Relaxed structures: Au4InSn2Sb

In Au4InSn2Sb, every Au atom was replaced by Ni, Cu or Ag. Each began in the structure of Au4InSn2Sb, and the atoms and the lattice relaxed within its symmetry.

Au4InSn2Sb (Pmm2), unstable to distortion according to a learned potential, relaxed in r2SCAN:
{"group": "Pmm2", "cell": {"a": 4.008, "b": 4.045, "c": 10.853}, "sites": [["Au", "1a", 0, 0, 0.9925], ["Au", "1b", 0, 0.5, 0.1924], ["Au", "1c", 0.5, 0, 0.4947], ["Au", "1d", 0.5, 0.5, 0.6879], ["In", "1b", 0, 0.5, 0.452], ["Sb", "1d", 0.5, 0.5, 0.9462], ["Sn", "1a", 0, 0, 0.7328], ["Sn", "1c", 0.5, 0, 0.2384]]}

Au4InSn2Sb (Pmm2), unstable to distortion according to a learned potential, relaxed in PBEsol:
{"group": "Pmm2", "cell": {"a": 3.946, "b": 4.066, "c": 10.661}, "sites": [["Au", "1a", 0, 0, 0.9972], ["Au", "1b", 0, 0.5, 0.1892], ["Au", "1c", 0.5, 0, 0.4968], ["Au", "1d", 0.5, 0.5, 0.6848], ["In", "1b", 0, 0.5, 0.4514], ["Sb", "1d", 0.5, 0.5, 0.9472], ["Sn", "1a", 0, 0, 0.7333], ["Sn", "1c", 0.5, 0, 0.2369]]}

Au4InSn2Sb (Pmm2), unstable to distortion according to a learned potential, relaxed in r2SCAN+rVV10:
{"group": "Pmm2", "cell": {"a": 3.977, "b": 4.038, "c": 10.751}, "sites": [["Au", "1a", 0, 0, 0.9937], ["Au", "1b", 0, 0.5, 0.192], ["Au", "1c", 0.5, 0, 0.4952], ["Au", "1d", 0.5, 0.5, 0.6869], ["In", "1b", 0, 0.5, 0.4522], ["Sb", "1d", 0.5, 0.5, 0.9465], ["Sn", "1a", 0, 0, 0.7324], ["Sn", "1c", 0.5, 0, 0.238]]}

Au4InSn2Sb (Pmm2), unstable to distortion according to a learned potential, relaxed in HSE06:
{"group": "Pmm2", "cell": {"a": 3.923, "b": 4.168, "c": 10.713}, "sites": [["Au", "1a", 0, 0, 0.9992], ["Au", "1b", 0, 0.5, 0.1889], ["Au", "1c", 0.5, 0, 0.4974], ["Au", "1d", 0.5, 0.5, 0.683], ["In", "1b", 0, 0.5, 0.4514], ["Sb", "1d", 0.5, 0.5, 0.9458], ["Sn", "1a", 0, 0, 0.7352], ["Sn", "1c", 0.5, 0, 0.2359]]}

Ni4InSn2Sb (Pmm2), relaxed in r2SCAN+rVV10:
{"group": "Pmm2", "cell": {"a": 3.384, "b": 3.972, "c": 9.527}, "sites": [["In", "1b", 0, 0.5, 0.4496], ["Ni", "1a", 0, 0, 0.0071], ["Ni", "1b", 0, 0.5, 0.1649], ["Ni", "1c", 0.5, 0, 0.5159], ["Ni", "1d", 0.5, 0.5, 0.6787], ["Sb", "1d", 0.5, 0.5, 0.9517], ["Sn", "1a", 0, 0, 0.7277], ["Sn", "1c", 0.5, 0, 0.2412]]}

Ni4InSn2Sb (Pmm2), relaxed in HSE06:
{"group": "Pmm2", "cell": {"a": 3.364, "b": 3.997, "c": 9.578}, "sites": [["In", "1b", 0, 0.5, 0.4499], ["Ni", "1a", 0, 0, 0.004], ["Ni", "1b", 0, 0.5, 0.1646], ["Ni", "1c", 0.5, 0, 0.5147], ["Ni", "1d", 0.5, 0.5, 0.6828], ["Sb", "1d", 0.5, 0.5, 0.9529], ["Sn", "1a", 0, 0, 0.727], ["Sn", "1c", 0.5, 0, 0.241]]}

Cu4InSn2Sb (Pmm2), relaxed in PBEsol:
{"group": "Pmm2", "cell": {"a": 3.76, "b": 4.017, "c": 9.419}, "sites": [["Cu", "1a", 0, 0, 0.0117], ["Cu", "1b", 0, 0.5, 0.1661], ["Cu", "1c", 0.5, 0, 0.5187], ["Cu", "1d", 0.5, 0.5, 0.6709], ["In", "1b", 0, 0.5, 0.4494], ["Sb", "1d", 0.5, 0.5, 0.9537], ["Sn", "1a", 0, 0, 0.7286], ["Sn", "1c", 0.5, 0, 0.2377]]}

Cu4InSn2Sb (Pmm2), relaxed in r2SCAN+rVV10:
{"group": "Pmm2", "cell": {"a": 3.789, "b": 4.034, "c": 9.367}, "sites": [["Cu", "1a", 0, 0, 0.0109], ["Cu", "1b", 0, 0.5, 0.1663], ["Cu", "1c", 0.5, 0, 0.5188], ["Cu", "1d", 0.5, 0.5, 0.6716], ["In", "1b", 0, 0.5, 0.4503], ["Sb", "1d", 0.5, 0.5, 0.9558], ["Sn", "1a", 0, 0, 0.7258], ["Sn", "1c", 0.5, 0, 0.2375]]}

Cu4InSn2Sb (Pmm2), relaxed in HSE06:
{"group": "Pmm2", "cell": {"a": 3.874, "b": 4.131, "c": 9.328}, "sites": [["Cu", "1a", 0, 0, 0.0119], ["Cu", "1b", 0, 0.5, 0.1649], ["Cu", "1c", 0.5, 0, 0.5182], ["Cu", "1d", 0.5, 0.5, 0.6726], ["In", "1b", 0, 0.5, 0.452], ["Sb", "1d", 0.5, 0.5, 0.9594], ["Sn", "1a", 0, 0, 0.7259], ["Sn", "1c", 0.5, 0, 0.232]]}

Ag4InSn2Sb (Pmm2), unstable to distortion according to a learned potential, relaxed in PBEsol:
{"group": "Pmm2", "cell": {"a": 3.508, "b": 4.536, "c": 10.667}, "sites": [["Ag", "1a", 0, 0, 0.009], ["Ag", "1b", 0, 0.5, 0.176], ["Ag", "1c", 0.5, 0, 0.5102], ["Ag", "1d", 0.5, 0.5, 0.6719], ["In", "1b", 0, 0.5, 0.4436], ["Sb", "1d", 0.5, 0.5, 0.9446], ["Sn", "1a", 0, 0, 0.7372], ["Sn", "1c", 0.5, 0, 0.2445]]}

Ag4InSn2Sb (Pmm2), unstable to distortion according to a learned potential, relaxed in r2SCAN+rVV10:
{"group": "Pmm2", "cell": {"a": 3.562, "b": 4.533, "c": 10.695}, "sites": [["Ag", "1a", 0, 0, 0.0071], ["Ag", "1b", 0, 0.5, 0.1775], ["Ag", "1c", 0.5, 0, 0.5095], ["Ag", "1d", 0.5, 0.5, 0.6731], ["In", "1b", 0, 0.5, 0.4447], ["Sb", "1d", 0.5, 0.5, 0.9455], ["Sn", "1a", 0, 0, 0.7347], ["Sn", "1c", 0.5, 0, 0.2447]]}

Ag4InSn2Sb (Pmm2), unstable to distortion according to a learned potential, relaxed in HSE06:
{"group": "Pmm2", "cell": {"a": 3.561, "b": 4.622, "c": 10.793}, "sites": [["Ag", "1a", 0, 0, 0.0094], ["Ag", "1b", 0, 0.5, 0.1742], ["Ag", "1c", 0.5, 0, 0.5115], ["Ag", "1d", 0.5, 0.5, 0.6713], ["In", "1b", 0, 0.5, 0.4433], ["Sb", "1d", 0.5, 0.5, 0.9441], ["Sn", "1a", 0, 0, 0.738], ["Sn", "1c", 0.5, 0, 0.2451]]}

Ni4InSn2Sb (Pmm2), held on the lattice of Au4InSn2Sb, relaxed in r2SCAN (doubtful: a control may not isolate what it is meant to, or may not be quite as described):
{"group": "Pmm2", "cell": {"a": 4.009, "b": 4.044, "c": 10.857}, "sites": [["In", "1b", 0, 0.5, 0.5182], ["Ni", "1a", 0, 0, 0.9806], ["Ni", "1b", 0, 0.5, 0.1006], ["Ni", "1c", 0.5, 0, 0.5796], ["Ni", "1d", 0.5, 0.5, 0.7072], ["Sb", "1d", 0.5, 0.5, 0.9425], ["Sn", "1a", 0, 0, 0.7425], ["Sn", "1c", 0.5, 0, 0.1656]]}

Ni4InSn2Sb (Pmm2), held on the lattice of Au4InSn2Sb, relaxed in PBEsol (doubtful: a control may not isolate what it is meant to, or may not be quite as described):
{"group": "Pmm2", "cell": {"a": 3.945, "b": 4.067, "c": 10.661}, "sites": [["In", "1b", 0, 0.5, 0.5082], ["Ni", "1a", 0, 0, 0.9856], ["Ni", "1b", 0, 0.5, 0.1082], ["Ni", "1c", 0.5, 0, 0.5732], ["Ni", "1d", 0.5, 0.5, 0.7015], ["Sb", "1d", 0.5, 0.5, 0.9428], ["Sn", "1a", 0, 0, 0.7419], ["Sn", "1c", 0.5, 0, 0.1755]]}

Ni4InSn2Sb (Pmm2), held on the lattice of Au4InSn2Sb, relaxed in r2SCAN+rVV10 (doubtful: a control may not isolate what it is meant to, or may not be quite as described):
{"group": "Pmm2", "cell": {"a": 3.98, "b": 4.035, "c": 10.755}, "sites": [["In", "1b", 0, 0.5, 0.5122], ["Ni", "1a", 0, 0, 0.9823], ["Ni", "1b", 0, 0.5, 0.1055], ["Ni", "1c", 0.5, 0, 0.5751], ["Ni", "1d", 0.5, 0.5, 0.7052], ["Sb", "1d", 0.5, 0.5, 0.9435], ["Sn", "1a", 0, 0, 0.7413], ["Sn", "1c", 0.5, 0, 0.1718]]}

Ni4InSn2Sb (Pmm2), held on the lattice of Au4InSn2Sb, relaxed in HSE06 (doubtful: a control may not isolate what it is meant to, or may not be quite as described):
{"group": "Pmm2", "cell": {"a": 3.922, "b": 4.168, "c": 10.714}, "sites": [["In", "1b", 0, 0.5, 0.5221], ["Ni", "1a", 0, 0, 0.9806], ["Ni", "1b", 0, 0.5, 0.1029], ["Ni", "1c", 0.5, 0, 0.5717], ["Ni", "1d", 0.5, 0.5, 0.7087], ["Sb", "1d", 0.5, 0.5, 0.9447], ["Sn", "1a", 0, 0, 0.741], ["Sn", "1c", 0.5, 0, 0.1651]]}
